Relaxed structures: R-3m AgScO2(0001) on P63mc BeO(10-10)

8 cells of AgScO2(0001) on 6 of BeO(10-10), with [1-100] along [1-210]; the film is strained by +2.4% and −3.0% in the plane and +0.3% along its normal. The learned potential PET-MAD placed the film on the substrate, for up to three pairs of terminations. DFT then relaxed up to 6 Å on each side of the interface, with the rest of the substrate held and the rest of the film rigid, and the same atoms of each slab alone.

The interface (24 Ag, 84 Be, 132 O and 24 Sc atoms), relaxed in r2SCAN+rVV10:
264
Lattice="5.3774 0 0 0 13.0987 0 0 0 48" pbc="T T F"
O 2.688 2.743 6.926
O 5.376 2.743 6.926
O 2.688 7.109 6.926
O 5.376 7.109 6.926
O 2.688 11.475 6.926
O 5.376 11.475 6.926
Be 2.687 4.226 7.148
Be 5.376 4.226 7.148
Be 2.687 8.592 7.148
Be 5.376 8.592 7.148
Be 2.687 12.959 7.148
Be 5.376 12.959 7.148
O 1.342 0.538 7.625
O 4.031 0.538 7.625
Be 1.344 2.197 7.56
Be 4.032 2.197 7.56
O 1.342 4.905 7.625
O 4.031 4.905 7.625
Be 1.344 6.563 7.56
Be 4.032 6.563 7.56
O 1.342 9.271 7.625
O 4.031 9.271 7.625
Be 1.344 10.929 7.56
Be 4.032 10.929 7.56
O 1.343 2.722 9.218
O 4.032 2.722 9.218
Be 1.344 4.351 9.249
Be 4.033 4.351 9.249
O 1.343 7.088 9.218
O 4.032 7.088 9.218
Be 1.344 8.717 9.249
Be 4.033 8.717 9.249
O 1.343 11.454 9.218
O 4.032 11.454 9.218
Be 1.344 13.084 9.249
Be 4.033 13.084 9.249
O 0 0.537 9.976
O 2.689 0.537 9.976
Be 0 2.193 9.97
Be 2.688 2.193 9.97
O 0 4.903 9.976
O 2.689 4.903 9.976
Be 0 6.559 9.97
Be 2.688 6.559 9.97
O 0 9.27 9.976
O 2.689 9.27 9.976
Be 0 10.925 9.97
Be 2.688 10.925 9.97
Be 0 0 11.531
Be 2.689 0 11.531
O 0 2.716 11.531
O 2.689 2.716 11.531
Be 0 4.366 11.531
Be 2.689 4.366 11.531
O 0 7.082 11.531
O 2.689 7.082 11.531
Be 0 8.732 11.531
Be 2.689 8.732 11.531
O 0 11.448 11.531
O 2.689 11.448 11.531
O 1.344 0.533 12.307
O 4.033 0.533 12.307
Be 1.344 2.183 12.307
Be 4.033 2.183 12.307
O 1.344 4.899 12.307
O 4.033 4.899 12.307
Be 1.344 6.549 12.307
Be 4.033 6.549 12.307
O 1.344 9.265 12.307
O 4.033 9.265 12.307
Be 1.344 10.915 12.307
Be 4.033 10.915 12.307
Be 1.344 0 13.86
Be 4.033 0 13.86
O 1.344 2.716 13.86
O 4.033 2.716 13.86
Be 1.344 4.366 13.86
Be 4.033 4.366 13.86
O 1.344 7.082 13.86
O 4.033 7.082 13.86
Be 1.344 8.732 13.86
Be 4.033 8.732 13.86
O 1.344 11.448 13.86
O 4.033 11.448 13.86
O 0 0.533 14.636
O 2.689 0.533 14.636
Be 0 2.183 14.636
Be 2.689 2.183 14.636
O 0 4.899 14.636
O 2.689 4.899 14.636
Be 0 6.549 14.636
Be 2.689 6.549 14.636
O 0 9.265 14.636
O 2.689 9.265 14.636
Be 0 10.915 14.636
Be 2.689 10.915 14.636
Be 0 0 16.188
Be 2.689 0 16.188
O 0 2.716 16.188
O 2.689 2.716 16.188
Be 0 4.366 16.188
Be 2.689 4.366 16.188
O 0 7.082 16.188
O 2.689 7.082 16.188
Be 0 8.732 16.188
Be 2.689 8.732 16.188
O 0 11.448 16.188
O 2.689 11.448 16.188
O 1.344 0.533 16.964
O 4.033 0.533 16.964
Be 1.344 2.183 16.964
Be 4.033 2.183 16.964
O 1.344 4.899 16.964
O 4.033 4.899 16.964
Be 1.344 6.549 16.964
Be 4.033 6.549 16.964
O 1.344 9.265 16.964
O 4.033 9.265 16.964
Be 1.344 10.915 16.964
Be 4.033 10.915 16.964
Be 1.343 0.008 18.533
Be 4.031 0.01 18.535
O 1.341 2.717 18.531
O 4.031 2.716 18.531
Be 1.341 4.368 18.525
Be 4.031 4.367 18.523
O 1.343 7.08 18.52
O 4.032 7.081 18.515
Be 1.343 8.744 18.521
Be 4.033 8.744 18.517
O 1.343 11.451 18.523
O 4.032 11.453 18.522
O 0.002 0.538 19.29
O 2.683 0.536 19.289
Be 2.687 2.161 19.279
Be 5.372 2.164 19.282
O 2.69 4.898 19.283
O 5.371 4.897 19.285
Be 2.688 6.539 19.258
Be 5.376 6.539 19.26
O 2.69 9.27 19.263
O 5.375 9.27 19.265
Be 0 10.907 19.269
Be 2.687 10.909 19.27
Be 2.705 0.01 20.944
Be 5.354 0.013 20.939
O 0.001 2.719 20.913
O 2.673 2.717 20.896
Be 2.681 4.372 20.895
Be 5.376 4.371 20.902
O 2.7 7.095 20.854
O 5.365 7.094 20.857
Be 2.712 8.761 20.882
Be 5.352 8.759 20.891
O 2.694 11.455 20.879
O 5.369 11.455 20.877
Be 1.346 6.496 21.44
Be 4.031 6.458 21.412
Be 4.032 10.797 21.427
Be 1.339 2.049 21.452
Be 4.023 2.068 21.512
O 1.34 4.953 21.525
O 1.343 9.306 21.497
O 4.031 9.299 21.548
Be 1.344 10.84 21.477
O 1.34 0.535 21.61
O 4.029 0.565 21.573
O 4.028 4.933 21.581
Ag 1.217 12.235 23.546
Ag 3.81 3.83 23.552
Ag 1.45 8.579 23.564
Ag 1.24 5.671 23.661
O 3.098 2.438 25.031
O 0.44 10.596 24.955
O 0.409 0.729 25.057
O 0.399 4.042 25.074
O 3.088 5.637 25.112
O 0.424 7.247 25.064
O 3.058 8.904 25.123
O 3.058 12.194 25.061
Sc 4.871 8.967 26.019
Sc 2.208 0.733 26.06
Sc 4.918 2.33 26.057
Sc 2.216 10.586 26.132
Sc 4.865 12.227 26.068
Sc 2.189 3.989 26.197
Sc 4.863 5.632 26.18
Sc 2.229 7.314 26.229
O 4.009 0.753 27.124
O 1.328 2.357 27.139
O 4.06 7.317 27.147
O 1.28 8.944 27.138
O 4.046 10.561 27.119
O 1.31 12.212 27.136
O 4.028 3.989 27.154
O 1.322 5.651 27.166
Ag 4.001 0.744 29.211
Ag 1.312 2.382 29.211
Ag 4.001 4.019 29.211
Ag 1.312 5.656 29.211
Ag 4.001 7.294 29.211
Ag 1.312 8.931 29.211
Ag 4.001 10.568 29.211
Ag 1.312 12.206 29.211
O 3.983 0.745 31.281
O 1.294 2.382 31.281
O 3.983 4.02 31.281
O 1.294 5.657 31.281
O 3.983 7.294 31.281
O 1.294 8.932 31.281
O 3.983 10.569 31.281
O 1.294 12.207 31.281
Sc 0.416 0.745 32.315
Sc 3.104 2.382 32.315
Sc 0.416 4.019 32.315
Sc 3.104 5.657 32.315
Sc 0.416 7.294 32.315
Sc 3.104 8.931 32.315
Sc 0.416 10.569 32.315
Sc 3.104 12.206 32.315
O 2.225 0.744 33.35
O 4.914 2.381 33.35
O 2.225 4.018 33.35
O 4.914 5.656 33.35
O 2.225 7.293 33.35
O 4.914 8.93 33.35
O 2.225 10.568 33.35
O 4.914 12.205 33.35
Ag 2.208 0.744 35.42
Ag 4.897 2.382 35.42
Ag 2.208 4.019 35.42
Ag 4.897 5.656 35.42
Ag 2.208 7.294 35.42
Ag 4.897 8.931 35.42
Ag 2.208 10.568 35.42
Ag 4.897 12.206 35.42
O 2.22 0.75 37.474
O 4.854 2.388 37.485
O 2.22 4.024 37.474
O 4.854 5.663 37.485
O 2.22 7.299 37.474
O 4.854 8.937 37.485
O 2.22 10.574 37.474
O 4.854 12.212 37.485
Sc 1.3 2.39 38.456
Sc 1.3 5.664 38.456
Sc 1.3 8.939 38.456
Sc 1.3 12.214 38.456
Sc 4.023 0.752 38.555
Sc 4.023 4.027 38.555
Sc 4.023 7.302 38.555
Sc 4.023 10.576 38.555
O 0.444 0.75 39.507
O 0.444 4.025 39.507
O 0.444 7.299 39.507
O 0.444 10.574 39.507
O 3.104 2.387 39.587
O 3.104 5.662 39.587
O 3.104 8.937 39.587
O 3.104 12.211 39.587
Ag 2.156 0.749 40.989
Ag 2.156 4.023 40.989
Ag 2.156 7.298 40.989
Ag 2.156 10.573 40.989

The strained slab of R-3m AgScO2(0001) alone (24 Ag, 48 O and 24 Sc atoms), relaxed in r2SCAN+rVV10:
96
Lattice="5.3774 0 0 0 13.0987 0 0 0 30.72" pbc="T T F"
Ag 4.013 0.706 6.656
Ag 4.013 3.983 6.656
Ag 4.013 7.256 6.656
Ag 4.013 10.532 6.657
O 3.05 2.345 8.06
O 3.05 5.62 8.061
O 3.05 8.894 8.061
O 3.05 12.169 8.061
O 0.313 0.707 8.16
O 0.313 3.982 8.159
O 0.313 7.257 8.16
O 0.313 10.532 8.16
Sc 2.118 0.708 9.096
Sc 2.118 3.982 9.095
Sc 2.118 7.257 9.095
Sc 2.118 10.531 9.095
Sc 4.845 2.345 9.234
Sc 4.845 5.619 9.236
Sc 4.844 8.894 9.235
Sc 4.845 12.169 9.236
O 3.917 0.708 10.196
O 1.299 2.345 10.179
O 3.917 3.982 10.196
O 1.299 5.619 10.18
O 3.917 7.257 10.196
O 1.299 8.894 10.179
O 3.917 10.531 10.196
O 1.299 12.169 10.179
Ag 3.939 0.705 12.257
Ag 1.25 2.343 12.257
Ag 3.939 3.98 12.257
Ag 1.25 5.617 12.257
Ag 3.939 7.255 12.257
Ag 1.25 8.892 12.257
Ag 3.939 10.529 12.257
Ag 1.25 12.167 12.257
O 3.921 0.706 14.326
O 1.232 2.343 14.326
O 3.921 3.981 14.326
O 1.232 5.618 14.326
O 3.921 7.255 14.326
O 1.232 8.893 14.326
O 3.921 10.53 14.326
O 1.232 12.168 14.326
Sc 0.354 0.706 15.361
Sc 3.043 2.343 15.361
Sc 0.354 3.98 15.361
Sc 3.043 5.618 15.361
Sc 0.354 7.255 15.361
Sc 3.043 8.892 15.361
Sc 0.354 10.53 15.361
Sc 3.043 12.167 15.361
O 2.164 0.705 16.396
O 4.852 2.342 16.396
O 2.164 3.979 16.396
O 4.852 5.617 16.396
O 2.164 7.254 16.396
O 4.852 8.891 16.396
O 2.164 10.529 16.396
O 4.852 12.166 16.396
Ag 2.147 0.705 18.466
Ag 4.835 2.343 18.466
Ag 2.147 3.98 18.466
Ag 4.835 5.617 18.466
Ag 2.147 7.255 18.466
Ag 4.835 8.892 18.466
Ag 2.147 10.529 18.466
Ag 4.835 12.167 18.466
O 2.158 0.711 20.52
O 4.793 2.349 20.53
O 2.158 3.985 20.52
O 4.793 5.624 20.53
O 2.158 7.26 20.52
O 4.793 8.898 20.53
O 2.158 10.535 20.52
O 4.793 12.173 20.53
Sc 1.238 2.351 21.502
Sc 1.238 5.625 21.502
Sc 1.238 8.9 21.502
Sc 1.238 12.175 21.502
Sc 3.962 0.713 21.601
Sc 3.962 3.988 21.601
Sc 3.962 7.263 21.601
Sc 3.962 10.537 21.601
O 0.382 0.711 22.552
O 3.042 2.348 22.633
O 0.382 3.986 22.552
O 3.042 5.623 22.633
O 0.382 7.26 22.552
O 3.042 8.898 22.633
O 0.382 10.535 22.552
O 3.042 12.172 22.633
Ag 2.094 0.71 24.034
Ag 2.094 3.984 24.034
Ag 2.094 7.259 24.034
Ag 2.094 10.534 24.034
